Relaxed structures from a DFT study of an O vacancy near the interface of Hf0.5Zr0.5O2/SiO2 on Si(001)

They can include metastable forms and reference structures, such as a clean host or a free molecule. Learned potentials proposed many of the starting structures, and made any amorphous part.

A periodic cell (H8Hf34O259Si244Zr32), relaxed in HSE06:
577
Lattice="10.8885 10.8885 0 -10.8885 10.8885 0 1.0861 -0.355 38.0228" pbc="T T T"
O -2.565 8.11 0.216
O -8.032 13.613 0.159
O 2.861 13.61 0.152
O -2.571 19.002 0.212
Si -1.424 9.264 0.268
Si -6.857 14.739 0.291
Si 4.035 14.736 0.292
Si -1.437 20.163 0.257
Si 1.599 1.723 0.421
Si 2.01 7.053 0.381
Si -6.784 9.38 0.425
Si 4.108 9.391 0.438
Si 1.596 12.62 0.419
Si 2.006 17.932 0.356
Si -3.681 6.968 0.504
Si -3.688 17.863 0.511
Si -1.708 3.572 0.626
Si -3.368 12.701 0.578
Si 7.507 12.685 0.59
Si -1.699 14.474 0.627
Si 0.244 19.038 1.53
Si 0.246 8.148 1.552
Si -8.056 10.937 1.623
Si 2.827 10.945 1.627
Si 3.028 5.459 1.724
Si -5.253 8.189 1.749
Si -2.407 10.907 1.712
Si 8.481 10.904 1.725
Si -5.213 13.67 1.661
Si 5.672 13.67 1.67
Si 3.024 16.348 1.713
Si -2.574 5.384 1.811
Si 5.635 8.195 1.76
Si -2.575 16.279 1.812
Si 0.106 2.758 1.858
Si 0.107 13.652 1.862
Si -1.098 6.794 3.002
Si -9.362 9.53 2.994
Si 1.529 9.534 3.003
Si -3.854 9.573 3.046
Si -6.614 12.265 2.979
Si 4.27 12.268 2.985
Si -1.096 17.69 2.995
Si 1.561 4.156 3.071
Si -6.549 6.798 3.125
Si 4.341 6.799 3.134
Si 7.034 9.572 3.058
Si 1.563 15.048 3.072
Si -1.102 1.291 3.196
Si -3.963 4.108 3.166
Si -1.104 12.179 3.192
Si -3.963 14.997 3.162
Si -2.538 2.707 4.441
Si 0.215 5.487 4.444
Si -7.978 8.19 4.384
Si -2.483 8.166 4.371
Si 2.911 8.191 4.39
Si -5.257 10.916 4.385
Si 5.629 10.918 4.39
Si -7.957 13.626 4.379
Si -2.538 13.596 4.437
Si 2.93 13.63 4.383
Si 0.215 16.381 4.44
Si -2.479 19.055 4.375
Si -5.248 5.468 4.539
Si -10.629 10.833 4.496
Si 0.256 10.836 4.498
Si -5.244 16.355 4.541
Si -1.155 4.092 5.775
Si 4.252 4.08 5.805
Si -3.832 6.837 5.804
Si 1.568 6.845 5.783
Si -6.604 9.544 5.759
Si -1.152 9.498 5.797
Si 4.285 9.544 5.764
Si -9.281 12.259 5.787
Si -3.906 12.252 5.781
Si 1.605 12.262 5.789
Si 6.982 12.253 5.784
Si -1.155 14.982 5.771
Si 4.252 14.971 5.808
Si -3.829 17.725 5.806
Si 1.569 17.735 5.782
Si -1.15 20.387 5.799
Si 0.215 2.728 7.132
Si 2.911 5.472 7.138
Si -5.228 8.193 7.138
Si 5.663 8.192 7.139
Si -2.525 10.887 7.115
Si 8.364 10.887 7.116
Si -5.25 13.618 7.142
Si 0.213 13.619 7.132
Si 5.638 13.619 7.144
Si 2.91 16.362 7.138
Si -2.496 5.45 7.165
Si 0.206 8.159 7.167
Si -7.935 10.907 7.161
Si 2.951 10.908 7.162
Si -2.495 16.338 7.166
Si 0.208 19.048 7.168
Si -1.171 1.363 8.476
Si -3.888 4.084 8.5
Si 1.561 4.115 8.491
Si -6.593 6.812 8.492
Si -1.145 6.808 8.539
Si 4.296 6.811 8.491
Si -9.316 9.531 8.5
Si -3.862 9.549 8.503
Si 1.571 9.531 8.5
Si 7.028 9.548 8.504
Si -6.574 12.268 8.526
Si -1.172 12.253 8.475
Si 4.314 12.269 8.527
Si -3.888 14.972 8.499
Si 1.56 15.005 8.492
Si -1.144 17.696 8.539
Si 2.953 2.786 9.84
Si 0.169 10.871 9.829
Si 11.058 10.87 9.83
Si 2.952 13.675 9.84
Si -5.241 5.449 9.863
Si 0.21 5.443 9.888
Si 5.649 5.448 9.863
Si -7.935 8.183 9.861
Si -2.522 8.179 9.88
Si 2.953 8.183 9.859
Si 8.367 8.178 9.881
Si -5.194 10.914 9.873
Si 5.695 10.914 9.873
Si -2.539 13.598 9.857
Si 8.35 13.598 9.857
Si 0.21 16.332 9.889
Si 1.562 1.381 11.075
Si 1.56 12.27 11.075
Si -1.202 4.086 11.199
Si -3.901 6.818 11.221
Si 1.586 6.823 11.219
Si 6.988 6.817 11.222
Si -6.532 9.535 11.201
Si 4.356 9.535 11.201
Si -1.203 14.975 11.2
Si 1.586 17.712 11.22
Si 4.316 4.108 11.273
Si -1.182 9.541 11.265
Si 9.707 9.541 11.266
Si -3.861 12.25 11.29
Si 7.028 12.25 11.289
Si 4.316 14.997 11.273
Si 0.175 2.656 12.437
Si -7.921 10.975 12.404
Si 2.967 10.976 12.403
Si 0.174 13.544 12.438
Si -2.551 5.465 12.575
Si 2.967 5.521 12.609
Si -5.206 8.182 12.637
Si 0.221 8.176 12.578
Si 5.683 8.182 12.637
Si -2.552 16.353 12.578
Si 2.966 16.409 12.61
Si 0.22 19.065 12.58
Si -2.557 10.853 12.7
Si 8.332 10.853 12.7
Si -5.211 13.622 12.661
Si 5.677 13.622 12.66
Si 1.533 4.046 13.709
Si -9.22 9.607 13.747
Si 1.668 9.607 13.746
Si 1.532 14.935 13.71
Si -1.159 6.82 13.929
Si -6.61 12.206 13.929
Si -1.103 12.214 13.933
Si 4.278 12.207 13.928
Si 9.786 12.214 13.931
Si -1.159 17.709 13.931
Si -3.877 15.015 14.032
Si 7.012 15.015 14.028
Si -6.635 6.926 14.055
Si 4.254 6.926 14.055
Si -3.882 9.481 14.153
Si 7.007 9.481 14.154
Si 2.624 2.524 15.071
Si 0.044 5.183 15.064
Si 2.623 13.413 15.071
Si 0.043 16.071 15.066
Si 0.564 0.189 15.166
Si -2.164 2.971 15.192
Si -7.608 8.783 15.221
Si 3.281 8.785 15.221
Si -5.789 10.407 15.23
Si 5.1 10.408 15.229
Si 0.563 11.077 15.166
Si -2.165 13.858 15.196
Si -5.032 5.772 15.323
Si 5.855 5.773 15.325
Si -2.643 7.849 15.47
Si 8.245 7.85 15.473
O 1.564 1.402 15.601
O 1.564 12.289 15.6
O -1.049 4.089 15.665
O -1.05 14.976 15.667
O -3.822 6.769 15.771
O 7.066 6.77 15.771
H 0.828 5.809 16.151
H 0.827 16.696 16.154
O 3.05 3.329 16.415
O 3.046 14.218 16.416
O -2.714 13.095 16.532
O 8.172 13.097 16.527
O 0.327 10.262 16.57
H -5.509 10.835 16.63
H 5.379 10.836 16.63
O 0.327 21.15 16.57
O 5.128 5.414 16.737
O 2.505 8.674 16.693
O 5.129 16.298 16.734
O 2.502 19.558 16.692
O -1.971 8.106 16.956
O -1.973 18.994 16.959
Si 1.3 9.381 17.543
Si 1.3 20.268 17.543
O 6.477 14.448 17.923
O -4.409 14.452 17.919
Si 2.587 3.397 17.962
O -0.843 5.941 18.003
Si -3.023 13.626 18.029
Si 7.866 13.624 18.025
Si 2.585 14.285 17.964
O -0.843 16.831 18.009
O 1.071 4.007 18.084
Si 5.317 4.66 18.143
O 1.07 14.896 18.088
Si 5.316 15.546 18.142
Si -1.09 7.53 18.202
O 0.348 8.266 18.224
Si -1.091 18.419 18.207
O 0.346 19.157 18.227
O -1.662 3.504 18.5
O -1.662 14.394 18.503
O 3.827 4.218 18.637
Si -0.384 4.52 18.649
O -8.235 12.808 18.587
O 2.653 12.808 18.588
O 3.826 15.107 18.637
O -8.908 10.277 18.703
O 1.975 10.279 18.707
Si -0.384 15.409 18.655
O -3.417 12.422 19.004
O 7.476 12.415 18.997
O -4.954 5.582 19.319
O 5.935 5.582 19.323
Si -8.825 11.663 19.541
Si 2.062 11.664 19.544
O -1.857 7.774 19.638
O -1.858 18.664 19.643
O 0.557 1.259 19.919
O 0.556 12.153 19.922
O -4.24 10.116 20.011
O 6.65 10.111 20.006
O -0.167 4.756 20.224
O -0.167 15.645 20.23
Si -3.364 11.468 20.294
Si 7.526 11.463 20.288
O -1.774 11.162 20.491
O 9.116 11.155 20.486
Si -4.513 5.225 20.837
Si -4.51 16.112 20.841
O -7.955 11.505 20.887
O 2.931 11.506 20.89
Si -0.505 1.038 21.089
O -3.065 4.585 21.117
Si -0.505 11.932 21.094
O -3.062 15.471 21.121
Si -1.676 8.019 21.236
Si -1.68 18.907 21.242
Hf -4.888 8.828 21.337
Hf 6.001 8.827 21.334
O -4.526 6.7 21.528
O 6.365 6.698 21.533
O -5.6 15.079 21.485
O 5.283 15.08 21.48
O -0.5 8.973 21.61
O -0.503 19.857 21.618
O 3.265 5.788 21.721
O -3.823 12.131 21.683
O 7.067 12.13 21.675
O 3.262 16.678 21.722
Zr -1.161 4.491 21.841
Zr -1.16 15.383 21.85
O -0.854 2.428 21.918
O -6.735 8.265 21.938
O 4.157 8.263 21.944
O -0.852 13.32 21.926
O -3.02 8.597 22.047
O -1.549 6.617 22.094
O 7.865 8.599 22.052
O -1.556 17.505 22.1
O 2.863 3.177 22.212
Si 3.899 4.397 22.247
O 1.565 7.716 22.201
O 2.858 14.066 22.213
Si 3.895 15.285 22.245
O 1.563 18.605 22.206
O 0.144 0.299 22.38
Si 3.029 7.212 22.429
O 0.146 11.191 22.382
Si 3.029 18.103 22.429
O -5.454 10.279 22.632
O 5.431 10.282 22.625
Hf -7.749 11.959 22.8
Hf 3.139 11.96 22.804
O 0.4 4.809 23.187
Zr 0.701 9.252 23.161
O 0.402 15.701 23.197
Zr 0.699 20.138 23.167
O -8.294 9.997 23.317
O 2.594 9.997 23.317
Zr -3.295 6.665 23.364
Zr -3.297 17.551 23.375
Hf -4.301 11.766 23.579
Hf 6.584 11.769 23.571
O -6.002 12.831 23.618
O 4.887 12.837 23.614
O 1.592 1.846 23.76
O 1.595 12.735 23.77
O 3.849 4.622 23.901
O -4.413 5.046 23.863
O 3.847 15.51 23.9
O -4.416 15.933 23.879
Hf -0.449 1.573 23.983
O -2.027 4.9 23.973
Hf -0.448 12.463 23.99
O -2.475 12.891 24.049
O 8.413 12.892 24.04
O -2.028 15.787 23.982
O 3.35 7.228 24.099
O -5.002 7.637 24.099
O 5.883 7.632 24.106
O 3.353 18.121 24.099
Hf 1.853 3.851 24.224
Zr -6.445 9.226 24.181
Zr 4.447 9.223 24.176
Hf 1.853 14.741 24.232
O 0.587 7.853 24.719
O 0.589 18.74 24.728
Zr -0.456 6.046 24.781
O -2.157 7.47 24.833
O -0.252 10.657 24.797
O 10.635 10.661 24.799
Zr -0.459 16.933 24.798
O -2.16 18.352 24.845
O 6.249 10.183 24.942
Hf 5.043 5.947 25.049
O -4.65 10.184 24.956
Hf 5.049 16.836 25.035
O -7.179 11.23 25.139
O 3.716 11.234 25.132
Zr -3.38 14.529 25.078
Zr 7.514 14.531 25.068
O 0.117 3.085 25.31
O 0.12 13.977 25.315
O 1.39 5.5 25.499
O 1.392 16.389 25.513
O -4.313 12.598 25.576
O 6.577 12.598 25.57
Zr -6.349 13.098 25.78
Zr 4.545 13.104 25.782
O 2.708 3.029 25.948
O 2.712 13.922 25.963
O -5.305 14.93 25.989
O 5.596 14.933 25.968
Hf 2.153 7.337 26.07
O -7.18 8.79 26.094
O 3.706 8.787 26.083
Hf 2.161 18.224 26.076
O -4.173 6.284 26.373
O 6.704 6.291 26.387
O 3.76 6.06 26.574
O -2.266 9.772 26.591
O 8.64 9.755 26.601
O 3.774 16.945 26.566
O -1.095 6.012 26.658
O -1.099 16.903 26.672
Hf -2.58 7.596 26.84
Hf -0.352 10.454 26.842
Hf 10.545 10.461 26.847
Zr 6.844 10.648 26.813
Zr -4.065 10.651 26.828
O 1.471 0.795 26.93
Hf 8.315 7.584 26.859
O 1.276 9.136 26.937
O 1.469 11.681 26.935
O 1.273 20.02 26.948
O -2.894 3.758 26.969
Zr -7.858 10.487 26.986
Zr 3.029 10.485 26.974
O -2.903 14.655 26.974
O -0.943 1.484 27.127
O -0.944 12.369 27.117
Hf 0.932 2.733 27.213
Hf 0.933 13.62 27.218
O -6.174 11.794 27.41
O 4.717 11.788 27.403
O -4.358 8.81 27.636
O 6.524 8.827 27.637
Zr -4.38 4.933 27.942
Zr -4.383 15.832 27.962
O 1.893 6.885 28.112
O -0.92 7.932 28.099
O 1.934 17.789 28.122
O -0.924 18.799 28.15
O 7.277 12.042 28.236
O -3.616 12.051 28.244
O -0.494 3.932 28.268
O -0.499 14.814 28.256
O 2.258 3.767 28.39
O 2.229 14.675 28.418
Hf -2.011 13.405 28.456
Hf 8.877 13.406 28.462
O 4.923 14.547 28.475
O -5.962 14.57 28.536
Zr 3.355 5.487 28.564
O -2.857 6.185 28.604
Zr 3.37 16.361 28.554
O -2.871 17.082 28.611
Hf -0.927 5.876 28.815
O -5.665 6.403 28.908
O 5.198 6.424 28.921
O -0.27 10.339 28.931
O 10.623 10.337 28.935
Hf -0.942 16.734 28.856
O -8.137 9.738 28.98
O 2.777 9.715 28.956
Zr 0.823 8.525 29.054
Zr 0.82 19.399 29.062
Zr -5.259 12.809 29.294
Zr 5.6 12.779 29.261
O 0.914 1.872 29.45
Hf -5.109 8.328 29.467
Hf 5.771 8.351 29.467
O 0.906 12.771 29.453
O -3.561 14.387 29.492
O 7.296 14.361 29.484
O -5.471 10.454 29.707
O 5.402 10.487 29.716
O -7.13 12.406 29.974
O 3.725 12.413 29.962
O 0.169 6.947 30.196
O 0.225 17.779 30.2
Hf 2.359 2.966 30.28
O -1.626 12.762 30.334
O 9.25 12.757 30.346
Hf 2.331 13.865 30.308
O 2.885 5.101 30.445
O -3.513 8.221 30.476
O 7.371 8.218 30.469
O 3.015 15.967 30.456
Hf -7.251 10.378 30.595
Hf 3.606 10.382 30.596
Zr -0.01 11.38 30.657
Zr 10.88 11.373 30.664
O -1.337 4.652 30.832
O -1.304 15.607 30.805
O -6.488 8.463 30.973
O 4.424 8.501 30.985
O 0.898 9.364 30.967
O 0.827 20.209 30.991
O -5.002 13.397 31.34
O 5.851 13.383 31.327
Zr 7.922 14.139 31.488
Zr -2.875 14.192 31.499
O 1.974 0.836 31.672
O 1.066 3.682 31.744
O 1.961 11.769 31.69
O 1.078 14.75 31.747
Si -0.299 4.496 32.048
Si -3.179 8.434 32.038
Si 7.717 8.403 32.031
O 3.523 3.384 32.131
Si -0.249 15.713 32.084
O -3.819 4.947 32.176
Hf 0.27 7.867 32.224
O 3.507 14.206 32.17
O -3.801 15.851 32.173
Hf 0.258 18.674 32.2
O 2.402 7.213 32.337
O -1.721 7.87 32.297
O 2.349 18.054 32.342
O -1.725 18.687 32.278
O -3.418 9.984 32.407
O 7.512 9.953 32.408
O -0.996 10.989 32.367
O 9.902 11.037 32.396
Zr 2.623 16.035 32.545
Zr 2.525 5.185 32.554
Si 4.85 13.444 32.607
Si -6.039 13.495 32.59
O 0.347 5.817 32.697
O -3.007 12.643 32.715
O 7.807 12.603 32.72
O -7.663 9.844 32.781
O 3.184 9.838 32.771
O -4.39 7.614 32.855
O 6.509 7.612 32.866
O 4.74 5.969 33.042
Hf -6.871 7.958 33.027
Hf 4.058 7.966 33.036
Si -2.461 11.162 33.014
Si 8.425 11.151 33.026
O -6.618 12.013 32.962
O 4.281 11.966 32.981
Si -8.127 11.372 33.069
Si 2.747 11.366 33.078
O -1.057 14.636 33.145
O 4.735 16.844 33.069
O -1.101 3.596 33.17
Si -4.496 5.966 33.195
Si 6.385 5.959 33.195
O -5.459 14.214 33.933
O 5.437 14.184 33.936
O 0.305 8.712 34.019
O 0.292 19.511 34.004
O 1.937 0.791 34.387
O 1.934 11.688 34.398
O 2.444 5.234 34.509
O 2.288 16.154 34.475
O -3.689 5.857 34.604
O -2.618 10.987 34.633
O 8.26 10.969 34.645
O -3.708 16.731 34.614
Si -0.891 3.44 34.826
Si -0.878 14.387 34.786
O 3.421 7.646 34.9
O 3.357 18.523 34.877
O 0.632 2.883 35.177
O 0.631 13.796 35.166
O -1.617 7.464 35.343
O -2.07 13.435 35.286
O 8.804 13.399 35.349
O 3.496 2.535 35.421
O -1.25 4.91 35.383
O 3.486 13.447 35.418
O -1.247 15.831 35.412
O -1.666 18.371 35.352
Si 1.968 1.95 35.531
Si 2.456 6.487 35.531
Si -0.126 8.145 35.454
Si 1.956 12.86 35.529
Si -5.77 13.696 35.461
Si 5.115 13.682 35.47
Si 2.384 17.381 35.53
Si -0.17 19.033 35.463
Si -2.391 6.064 35.573
Si -3.047 12.182 35.63
O -4.662 12.493 35.6
O 6.206 12.465 35.619
Si -2.419 16.957 35.585
Si 7.818 12.142 35.66
O 0.949 6.999 35.827
O 0.901 17.906 35.907
O -0.08 9.226 36.696
O -5.456 14.696 36.711
O 5.443 14.69 36.71
O -0.124 20.144 36.68
O 1.886 1.253 36.991
O 2.887 5.92 36.992
O 1.878 12.164 36.991
O 2.879 16.796 36.963
O -3.014 6.002 37.07
O -2.697 11.743 37.133
O -3.04 16.896 37.083
H -5.048 9.602 37.241
O 8.156 11.694 37.163
H -0.15 3.639 37.316
H 5.843 9.607 37.251
H -0.138 14.535 37.317
O -6.778 7.895 37.964
O 4.11 7.906 37.988
